Relaxed structures: Rh2Si on InAs(110)

The contact is strained to fit the semiconductor's face, in one or more orientations, and the learned potential PET-MAD chose the terminations. DFT then relaxed each cell, with the semiconductor's middle held.

A periodic cell with two interfaces (As36In36Rh56Si28), relaxed in r2SCAN:
156
Lattice="4.319 6.1079 0 -8.6379 6.1079 0 2.1439 -0.0075 40.0548" pbc="T T T"
In -4.319 6.108 1.08
In 0 6.108 1.08
In 4.319 6.108 1.08
As -6.478 7.635 1.08
As -2.16 7.635 1.08
As 2.159 7.635 1.08
In -2.16 3.054 3.239
In 2.16 3.054 3.239
As -4.319 4.581 3.239
As 0 4.581 3.239
In -2.159 9.162 3.239
As -4.319 10.689 3.239
In -4.319 6.108 5.399
In 0 6.108 5.399
In 4.319 6.108 5.399
As -6.478 7.635 5.399
As -2.16 7.635 5.399
As 2.159 7.635 5.399
In -2.14 3.069 7.534
In 2.148 3.082 7.531
As -4.318 4.551 7.549
In -2.173 9.165 7.538
As -0.005 4.614 7.584
As -4.315 10.676 7.556
As -6.446 7.612 9.625
As 2.188 7.554 9.617
In -4.308 6.04 9.723
In 4.378 6.049 9.74
As -2.229 7.687 9.707
In -0.068 6.154 9.752
In -1.49 2.423 11.922
In 2.238 2.466 12.053
As -0.479 5.024 12.113
In -2.76 8.666 12.102
As -4.253 5.162 12.278
As 4.474 5.599 12.463
Rh -2.369 4.41 13.57
Rh 0.352 3.404 13.75
Rh -4.654 9.482 13.799
Rh -0.748 9.73 13.929
Rh -3.893 6.799 13.989
Rh 3.168 6.926 14.022
Rh 0.161 6.173 14.097
Rh -6.977 6.988 14.084
Si 2.224 4.789 14.247
Si -1.691 7.541 14.248
Si 1.267 8.309 14.191
Si -2.759 10.772 14.319
Rh -2.707 8.876 15.938
Si 0.365 1.453 15.992
Rh -1.62 2.752 16.01
Rh 2.047 3.194 16.001
Si -3.758 4.36 16.042
Si -4.871 7.732 15.977
Si -0.2 4.689 16.062
Rh 4.312 5.122 16.055
Rh -5.771 5.503 16.074
Rh -2.103 6.066 16.069
Rh -0.029 8.094 16.131
Rh 1.764 6.047 16.258
Rh -4.077 6.429 18.009
Rh -6.703 7.331 17.969
Si -1.979 7.661 18.017
Rh -4.526 9.168 17.989
Si -2.859 10.989 17.995
Rh 0.195 3.37 18.059
Rh -2.379 4.276 18.129
Si 2.356 4.628 18.073
Rh -0.191 6.121 18.127
Rh 3.553 6.861 18.059
Si 1.458 7.982 18.105
Rh -0.8 9.797 18.06
Si 0.49 1.36 20.025
Rh 2.104 3.186 20.007
Si -3.829 4.414 20.027
Rh 4.325 5.033 19.966
Rh -5.893 5.598 19.955
Rh -2.216 6.241 20.044
Si -4.721 7.737 19.972
Rh -2.581 9.002 19.996
Rh -1.574 2.544 20.096
Si -0.403 4.683 20.079
Rh 1.737 5.947 20.055
Rh 0.007 8.087 20.086
Rh 1.941 1.22 21.922
Rh -4.508 9.173 21.925
Si -2.86 11.035 21.946
Rh 0.243 3.374 22.043
Si 2.341 4.605 22.034
Rh -4.124 6.422 21.992
Rh 3.519 6.742 21.991
Si -1.964 7.681 21.979
Rh -0.766 9.914 21.993
Rh -2.383 4.275 22.082
Rh -0.208 6.113 22.061
Si 1.461 7.933 22.056
Rh -2.554 9.098 23.796
Rh 4.292 5.038 23.921
Si 0.562 1.302 24.01
Rh -1.45 2.447 23.978
Rh 2.217 3.007 23.983
Rh -5.938 5.803 24.042
Si -4.517 7.74 23.991
Rh -0.005 8.173 23.997
Si -3.953 4.503 24.061
Si -0.551 4.675 24.075
Rh 1.612 5.817 24.113
Rh -2.271 6.244 24.051
Si 1.562 7.712 25.733
Si 2.63 4.484 25.803
Si -2.093 7.839 25.806
Si -3.052 11.358 25.861
Rh -2.659 3.928 25.969
Rh -4.158 9.222 25.957
Rh -1.151 9.975 26.032
Rh 0.427 3.74 26.063
Rh 3.573 6.672 26.124
Rh -0.334 6.423 26.254
Rh -3.965 6.453 26.303
Rh 1.954 1.351 26.482
As 0.155 8.647 27.59
As 0.071 2.103 27.776
As -4.794 8.07 27.941
In -2.079 5.512 27.999
In 1.561 5.606 27.95
In -5.81 5.472 28.131
In 0.008 2.979 30.332
As 2.087 4.626 30.346
In 0.053 9.094 30.314
In -4.391 9.201 30.303
As -2.131 4.549 30.427
As -2.136 10.602 30.435
As -0.007 1.489 32.505
In -6.467 6.114 32.52
In -2.18 6.127 32.522
In 2.137 6.103 32.517
As -0.005 7.615 32.498
As -4.332 7.66 32.472
In -0.016 3.046 34.656
As -2.175 4.573 34.656
As 2.144 4.573 34.656
In -4.334 9.154 34.656
In -0.016 9.154 34.656
As -2.175 10.681 34.656
As -0.016 1.519 36.816
In -6.494 6.1 36.816
In -2.175 6.1 36.816
In 2.144 6.1 36.816
As -4.334 7.627 36.816
As -0.016 7.627 36.816
In -0.016 3.046 38.975
As -2.175 4.573 38.975
As 2.144 4.573 38.975
In -4.334 9.154 38.975
In -0.016 9.154 38.975
As -2.175 10.681 38.975

A periodic cell with two interfaces (As36In39Rh65Si32), relaxed in r2SCAN:
172
Lattice="4.319 6.1079 0 -8.6379 6.1079 0 -1.3062 1.2936 42.3628" pbc="T T T"
In -4.319 6.108 1.08
In 0 6.108 1.08
As -6.478 7.635 1.08
As -2.16 7.635 1.08
As 2.159 7.635 1.08
In -4.319 12.216 1.08
In -2.159 3.054 3.239
As -4.319 4.581 3.239
As 0 4.581 3.239
In -6.478 9.162 3.239
In -2.16 9.162 3.239
As -4.319 10.689 3.239
In -4.319 6.108 5.399
In 0 6.108 5.399
As -6.478 7.635 5.399
As -2.16 7.635 5.399
As 2.159 7.635 5.399
In -4.319 12.216 5.399
As 0.001 4.448 7.393
In -2.254 3.124 7.474
In -6.395 9.197 7.527
As -4.388 4.633 7.644
As -4.226 10.697 7.561
In -2.127 9.073 7.658
In -0.066 6.06 9.386
As 2.177 7.504 9.429
In -8.375 6.335 9.529
As -2.22 7.469 9.836
As -6.344 7.951 9.811
In -4.474 5.973 10.018
In -2.78 2.455 11.703
As 0.611 5.039 11.736
As -7.124 5.438 11.904
Rh -4.925 4.393 12.238
In -1.444 7.946 12.428
In -7.246 8.483 12.422
As -2.764 5.075 12.814
In -5.544 11.193 12.806
Rh -0.881 3.671 13.278
Rh -3.204 9.774 13.516
Rh -5.613 6.722 13.581
Rh 0.845 6.768 13.578
Si -1.423 1.619 14.418
Rh -3.459 3.345 14.558
Si -5.662 4.567 14.58
Rh -8.128 6.229 14.582
Si -3.669 7.724 14.562
Si 0.752 4.621 14.669
Rh -1.676 6.167 14.655
Rh -5.786 9.301 14.713
Rh 0.287 2.631 15.718
Rh 2.405 5.792 15.749
Rh -4.127 5.793 15.829
Rh -1.817 8.728 15.765
Si -6.418 7.362 15.972
Si 0.086 7.413 15.972
Si -4.312 10.538 16.093
Si -2.235 4.46 16.288
Rh -2.18 2.145 16.775
Rh -6.519 5.135 16.821
Rh -0.034 5.175 16.828
Rh -4.304 8.26 16.878
Rh -8.641 6.697 17.514
Rh -6.474 9.752 17.496
Rh -4.316 3.634 17.582
Rh -2.163 6.68 17.587
Si 0.052 2.843 18.241
Si -4.286 5.904 18.311
Si 2.203 5.901 18.256
Si -2.142 8.965 18.263
Rh -6.218 7.283 18.581
Rh 0.273 7.269 18.604
Rh -4.079 10.34 18.622
Rh -1.881 4.189 18.661
Rh -1.5 1.641 19.636
Rh 0.661 4.704 19.635
Rh -5.85 4.714 19.661
Rh -3.682 7.776 19.672
Si -3.448 3.007 20.001
Si -7.773 6.093 19.968
Si -1.279 6.078 19.99
Si -5.622 9.133 19.977
Rh -3.42 5.29 20.729
Rh -7.731 8.342 20.701
Rh -1.261 8.345 20.719
Rh -5.574 11.4 20.719
Rh -1.257 3.765 21.414
Rh -5.573 6.819 21.43
Rh 0.902 6.817 21.414
Rh -3.421 9.87 21.433
Si -1.292 1.49 22.132
Si -5.607 4.553 22.169
Si 0.863 4.564 22.151
Si -3.446 7.596 22.175
Rh -3.659 3.176 22.502
Rh -7.976 6.23 22.485
Rh -1.507 6.227 22.503
Rh -5.841 9.291 22.484
Rh 0.234 2.701 23.479
Rh -4.073 5.745 23.542
Rh 2.418 5.759 23.519
Rh -1.879 8.788 23.518
Si -2.145 4.389 23.907
Si -6.449 7.431 23.898
Si 0.044 7.429 23.899
Si -4.273 10.48 23.86
Rh -6.472 5.162 24.63
Rh -0.018 5.165 24.62
Rh -4.321 8.216 24.596
Rh -2.157 2.122 24.655
Rh -8.578 6.722 25.242
Rh -6.507 9.684 25.248
Rh -4.326 3.675 25.34
Rh -2.225 6.719 25.358
Si -2.235 9.047 25.916
Si -0.034 2.895 25.952
Si 2.174 5.89 25.959
Si -4.227 5.876 26.347
Rh -4.162 10.359 26.372
Rh -1.886 4.285 26.499
Rh -6.118 7.24 26.501
Rh 0.236 7.226 26.465
Rh -1.414 1.558 27.369
Rh 0.734 4.617 27.435
Si -3.603 3.125 27.512
Rh -6 4.619 27.552
Si -7.964 6.206 27.568
Si -1.619 6.375 27.646
Si -5.897 9.29 27.577
Rh -3.528 7.992 27.681
Rh -3.41 5.215 28.733
Rh -7.616 8.18 28.847
Rh -5.407 11.224 28.802
Rh -0.994 8.371 28.904
In -1.118 3.657 29.226
In 1.082 6.654 29.229
As -3.026 9.738 29.477
In -5.491 6.647 29.687
As -3.54 3.214 30.466
As -6.179 9.476 30.476
In -2.224 6.763 30.584
In -9.093 7.01 30.645
In -3.419 10.31 32.447
In 1.024 4.379 32.51
As -5.69 5.938 32.464
As -1.346 5.668 32.789
In -3.662 4.322 32.867
As -5.471 12.036 32.887
In -5.655 7.35 34.73
As -3.484 8.896 34.737
In -1.353 7.362 34.817
As -7.701 9.031 34.761
In -1.194 1.418 34.926
As 0.827 8.831 34.901
In -3.466 4.348 36.964
In 0.853 4.348 36.964
As -5.625 5.875 36.964
As -1.306 5.875 36.964
In -3.466 10.455 36.964
As -5.625 11.982 36.964
In -1.306 1.294 39.124
As -3.466 2.821 39.124
In -5.625 7.401 39.124
In -1.306 7.401 39.124
As -7.785 8.928 39.124
As -3.466 8.928 39.124
In -3.466 4.348 41.283
In 0.853 4.348 41.283
As -5.625 5.875 41.283
As -1.306 5.875 41.283
In -3.466 10.455 41.283
As -5.625 11.982 41.283
